Relaxed crystal structures

CsCaCl3 (I4/mcm), relaxed in r2SCAN0:
{"group": "I4/mcm", "cell": {"a": 7.642, "c": 10.831}, "sites": [["Cs", "4b", 0, 0.5, 0.25], ["Ca", "4c", 0, 0, 0], ["Cl", "4a", 0, 0, 0.25], ["Cl", "8h", 0.236, 0.736, 0]]}

LiMgF3 (R3c), relaxed in r2SCAN0:
{"group": "R3c", "cell": {"a": 4.969, "c": 13.553}, "sites": [["Li", "6a", 0, 0, 0.29], ["Mg", "6a", 0, 0, -0.0032], ["F", "18b", 0.0304, 0.3533, 0.0691]]}

LiBeF3 (I41/a), relaxed in r2SCAN0:
{"group": "I4_1/a", "origin": 2, "cell": {"a": 11.064, "c": 11.068}, "sites": [["Li", "16f", 0.1309, 0.0173, 0.7211], ["Li", "8e", 0, 0.25, 0.3774], ["Li", "8d", 0, 0, 0.5], ["Be", "8c", 0, 0, 0], ["Be", "4b", 0, 0.25, 0.625], ["Be", "4a", 0, 0.25, 0.125], ["Be", "16f", 0.1241, 0.0082, 0.2429], ["F", "16f", 0.0289, 0.0541, 0.3321], ["F", "16f", 0.0445, 0.954, 0.1399], ["F", "16f", 0.2195, 0.1032, 0.1962], ["F", "16f", 0.2095, 0.9127, 0.2957], ["F", "16f", 0.9385, 0.1624, 0.5353], ["F", "16f", 0.8986, 0.2118, 0.2136]]}
